Relaxed surfaces of BNi21Pd7 (R-3)

Miller indices refer to the conventional cell with roughly a = 13.6 Å, c = 6.3 Å. A slab's termination, or an adsorbate's site, needn't be the most stable one. Unless it was free, the lattice is the bulk crystal's, which may come from another functional.

A (4-3-11) slab (3 B, 63 Ni and 21 Pd atoms, net moment 55.3 μB), relaxed in r2SCAN with the first 43 atoms held:
87
Lattice="8.8971 0 0 -1.4911 13.016 0 0 0 22.8309" pbc="T T F"
Ni 8.293 0.073 6.132
Pd 5.964 1.145 6.107
Ni 2.179 12.962 6.078
Ni 1.483 1.182 6.226
Ni 3.661 2.395 6.264
Ni 8.193 2.419 6.353
Pd 1.458 3.73 6.487
Ni 6.028 3.708 6.465
Ni 3.663 5.061 6.689
Ni 8.192 5.038 6.79
Ni 1.434 6.232 6.949
Pd 5.945 6.258 6.909
Ni -0.732 7.484 7.151
Ni 3.736 7.544 7.168
Pd 1.491 8.775 7.284
Ni 5.866 8.76 7.398
B 4.461 3.55 7.541
Ni -0.708 10.047 7.542
Ni 3.722 10.01 7.559
Ni 1.472 11.295 7.708
Pd 5.937 11.269 7.689
Ni -0.685 12.468 7.924
Ni 3.713 12.526 7.944
Pd 2.974 0.804 8.208
Ni 7.425 0.796 8.167
Ni 5.24 1.996 8.432
Ni 0.737 2.081 8.359
Ni 2.86 3.355 8.646
Pd 7.425 3.361 8.578
Ni 0.728 4.636 8.787
Ni 5.249 4.714 8.875
Pd 2.964 5.914 8.993
Ni 7.412 5.914 8.993
Ni 0.678 7.114 9.112
Ni 5.199 7.191 9.199
Ni 3.067 8.472 9.341
Pd 7.399 8.466 9.409
Ni 0.692 9.815 9.547
Ni 5.199 9.746 9.637
Pd 2.958 11.002 9.833
Ni 7.398 10.986 9.81
Ni 0.737 12.262 10.015
Ni 5.161 12.282 10.014
Pd 0.003 0.493 10.195
Ni 4.442 0.483 10.266
B 1.484 8.288 10.435
Ni 2.197 1.777 10.468
Ni 6.692 1.752 10.453
Pd 4.437 3.009 10.628
Ni 0.031 3.011 10.673
Ni 2.197 4.256 10.904
Ni 6.686 4.263 10.884
Pd -0.007 5.549 11.028
Ni 4.442 5.555 11.081
Ni 2.245 6.751 11.317
Ni 6.655 6.812 11.257
Pd 4.451 8.11 11.441
Ni -0.093 8.086 11.533
Ni 6.657 9.393 11.68
Ni 2.268 9.441 11.772
Pd -0.012 10.642 11.824
Ni 4.463 10.683 11.876
Ni 6.648 11.938 12.068
Ni 2.215 11.952 12.089
Ni 1.546 0.175 12.191
Pd 5.911 0.238 12.382
Ni 3.704 1.471 12.456
Ni 8.11 1.516 12.519
Ni 5.946 2.747 12.691
Pd 1.446 2.637 12.919
Ni 3.67 4.007 12.875
Ni 8.126 3.959 12.873
Ni 1.517 5.203 13.085
Pd 5.92 5.246 13.145
Ni 3.68 6.482 13.286
Ni 8.112 6.54 13.291
Ni 5.975 7.79 13.464
Pd 1.463 7.763 13.587
B 0.506 0.581 13.744
Ni -0.783 9.013 13.687
Ni 3.706 9.039 13.704
Ni 1.47 10.339 13.899
Pd 5.913 10.317 13.961
Ni 3.614 11.457 14.018
Ni -0.745 11.591 14.048
Ni 6.137 12.855 14.17
Pd 1.404 12.895 14.287

A (4-3-11) slab with H2O added as an adsorbate (3 B, 2 H, 63 Ni, 1 O and 21 Pd atoms, net moment 54.8 μB), relaxed in r2SCAN with the first 44 atoms held:
90
Lattice="8.8971 0 0 -1.4911 13.016 0 0 0 22.8309" pbc="T T F"
Pd 1.435 12.885 6.041
Ni 6.116 12.86 6.168
Ni 3.626 11.469 6.316
Ni -0.739 11.608 6.28
Ni 1.476 10.344 6.433
Pd 5.921 10.322 6.368
B 0.472 0.573 6.62
Ni -0.777 9.022 6.635
Ni 3.707 9.05 6.614
Pd 1.466 7.773 6.74
Ni 5.984 7.793 6.847
Ni 3.682 6.484 7.019
Ni 8.115 6.549 7.027
Ni 1.52 5.214 7.235
Pd 5.923 5.255 7.187
Ni 3.665 4.027 7.447
Pd 1.445 2.664 7.469
Ni 8.123 3.963 7.466
Ni 5.948 2.755 7.634
Ni 8.104 1.536 7.826
Ni 3.706 1.481 7.868
Pd 5.91 0.246 7.968
Ni 1.569 0.185 8.13
Ni 2.221 11.953 8.245
Ni 6.652 11.938 8.259
Pd -0.013 10.645 8.505
Ni 4.47 10.682 8.456
Ni 2.279 9.449 8.559
Ni 6.655 9.371 8.646
Ni -0.11 8.09 8.787
Pd 4.455 8.096 8.856
Ni 2.265 6.747 8.994
Ni 6.656 6.816 9.083
Pd -0.001 5.56 9.279
Ni 4.457 5.576 9.257
Ni 2.22 4.301 9.462
Ni 6.693 4.28 9.461
Ni 0.027 3.041 9.709
Pd 4.435 3.05 9.669
Ni 2.224 1.773 9.889
Ni 6.673 1.773 9.889
B 1.479 8.281 9.889
Pd 0.014 0.496 10.108
Ni 4.421 0.505 10.068
Ni 0.727 12.244 10.34
Ni 5.17 12.289 10.324
Pd 2.965 11.019 10.488
Ni 7.36 11.006 10.54
Ni 5.196 9.772 10.691
Ni 0.694 9.807 10.831
Pd 7.388 8.469 10.893
Ni 3.055 8.487 11.003
Ni 0.691 7.135 11.217
Ni 5.196 7.212 11.159
Pd 2.972 5.911 11.295
Ni 7.404 5.929 11.354
Ni 5.248 4.743 11.461
Ni 0.732 4.648 11.559
Ni 2.864 3.366 11.68
Pd 7.407 3.372 11.701
Ni 5.234 1.999 11.892
Ni 0.738 2.1 11.964
Pd 2.976 0.804 12.142
Ni 7.429 0.805 12.162
Ni -0.698 12.48 12.416
Ni 3.697 12.529 12.421
Ni 1.469 11.303 12.614
Pd 5.919 11.286 12.675
B 4.465 3.559 12.782
Ni -0.723 10.049 12.794
Ni 3.72 9.995 12.751
Ni 5.867 8.773 12.931
Pd 1.484 8.785 13.084
Ni -0.737 7.498 13.169
Ni 3.727 7.549 13.164
Ni 1.444 6.24 13.367
Pd 5.942 6.273 13.437
Ni 8.189 5.042 13.533
Ni 3.661 5.073 13.627
Pd 1.462 3.739 13.842
Ni 6.03 3.728 13.856
Ni 3.672 2.394 14.045
Ni 8.183 2.449 13.953
Ni 1.451 1.204 14.089
Ni 8.276 0.088 14.21
Pd 5.973 1.179 14.217
Ni 2.186 12.903 14.309
H 2.371 10.724 15.328
H 3.633 11.513 15.708
O 2.665 11.565 15.723

A (4-3-11) slab with NH3 added as an adsorbate (3 B, 3 H, 1 N, 63 Ni and 21 Pd atoms, net moment 54.8 μB), relaxed in r2SCAN with the first 44 atoms held:
91
Lattice="8.8971 0 0 -1.4911 13.016 0 0 0 22.8309" pbc="T T F"
Pd 1.435 12.885 6.041
Ni 6.116 12.86 6.168
Ni 3.626 11.469 6.316
Ni -0.739 11.608 6.28
Ni 1.476 10.344 6.433
Pd 5.921 10.322 6.368
B 0.472 0.573 6.62
Ni -0.777 9.022 6.635
Ni 3.707 9.05 6.614
Pd 1.466 7.773 6.74
Ni 5.984 7.793 6.847
Ni 3.682 6.484 7.019
Ni 8.115 6.549 7.027
Ni 1.52 5.214 7.235
Pd 5.923 5.255 7.187
Ni 3.665 4.027 7.447
Pd 1.445 2.664 7.469
Ni 8.123 3.963 7.466
Ni 5.948 2.755 7.634
Ni 8.104 1.536 7.826
Ni 3.706 1.481 7.868
Pd 5.91 0.246 7.968
Ni 1.569 0.185 8.13
Ni 2.221 11.953 8.245
Ni 6.652 11.938 8.259
Pd -0.013 10.645 8.505
Ni 4.47 10.682 8.456
Ni 2.279 9.449 8.559
Ni 6.655 9.371 8.646
Ni -0.11 8.09 8.787
Pd 4.455 8.096 8.856
Ni 2.265 6.747 8.994
Ni 6.656 6.816 9.083
Pd -0.001 5.56 9.279
Ni 4.457 5.576 9.257
Ni 2.22 4.301 9.462
Ni 6.693 4.28 9.461
Ni 0.027 3.041 9.709
Pd 4.435 3.05 9.669
Ni 2.224 1.773 9.889
Ni 6.673 1.773 9.889
B 1.479 8.281 9.889
Pd 0.014 0.496 10.108
Ni 4.421 0.505 10.068
Ni 0.729 12.246 10.342
Ni 5.173 12.281 10.319
Pd 2.964 11.018 10.489
Ni 7.362 11.006 10.541
Ni 5.199 9.773 10.695
Ni 0.694 9.808 10.829
Pd 7.389 8.466 10.893
Ni 3.057 8.486 11.003
Ni 0.692 7.134 11.217
Ni 5.197 7.211 11.159
Pd 2.972 5.911 11.295
Ni 7.405 5.927 11.353
Ni 5.248 4.741 11.461
Ni 0.732 4.646 11.56
Ni 2.864 3.366 11.68
Pd 7.408 3.372 11.701
Ni 5.233 2 11.891
Ni 0.739 2.094 11.965
Pd 2.982 0.804 12.143
Ni 7.425 0.807 12.161
Ni -0.693 12.477 12.419
Ni 3.701 12.533 12.403
Ni 1.473 11.302 12.622
Pd 5.924 11.286 12.675
B 4.465 3.56 12.782
Ni -0.723 10.046 12.793
Ni 3.718 10.006 12.762
Ni 5.867 8.771 12.93
Pd 1.485 8.783 13.077
Ni -0.738 7.496 13.17
Ni 3.727 7.547 13.162
Ni 1.443 6.237 13.368
Pd 5.942 6.271 13.437
Ni 8.188 5.04 13.532
Ni 3.658 5.073 13.628
Pd 1.459 3.738 13.844
Ni 6.03 3.722 13.855
Ni 3.668 2.402 14.048
Ni 8.181 2.445 13.952
Ni 1.461 1.203 14.094
Ni 8.284 0.095 14.206
Pd 5.967 1.171 14.214
Ni 2.153 12.921 14.314
H 1.862 11.001 15.868
N 2.416 11.849 15.947
H 3.391 11.569 16.011
H 2.165 12.317 16.811
